Relaxed crystal structures

Cu2ZnSiTe2S2 (C2), relaxed in r2SCAN:
{"group": "C2", "cell": {"a": 12.405, "b": 5.602, "c": 5.575, "beta": 115.35}, "sites": [["Cu", "4c", 0.2496, 0, 0.3062], ["Zn", "2a", 0, 0.4745, 0], ["Si", "2b", 0, 0.0402, 0.5], ["Te", "4c", 0.1335, 0.7689, 0.871], ["S", "4c", 0.1192, 0.245, 0.383]]}

Cu2ZnSiTe2S2 (C2), relaxed in r2SCAN:
{"group": "C2", "cell": {"a": 7.93, "b": 11.046, "c": 5.665, "beta": 134.67}, "sites": [["Cu", "2a", 0, 0, 0], ["Si", "2a", 0, 0.4911, 0], ["Cu", "2b", 0, 0.7024, 0.5], ["Zn", "2b", 0, 0.2133, 0.5], ["S", "4c", 0.2292, 0.6008, 0.9971], ["Te", "4c", 0.7413, 0.3576, 0.4987]]}

Cu2ZnSiTe2S2 (Fmm2), relaxed in r2SCAN:
{"group": "Fmm2", "cell": {"a": 7.853, "b": 8.046, "c": 11.153}, "sites": [["Zn", "4a", 0, 0, 0], ["Si", "4a", 0, 0, 0.4992], ["Cu", "8b", 0.25, 0.25, 0.2111], ["S", "8d", 0.2706, 0, 0.112], ["Te", "8c", 0, 0.2576, 0.859]]}
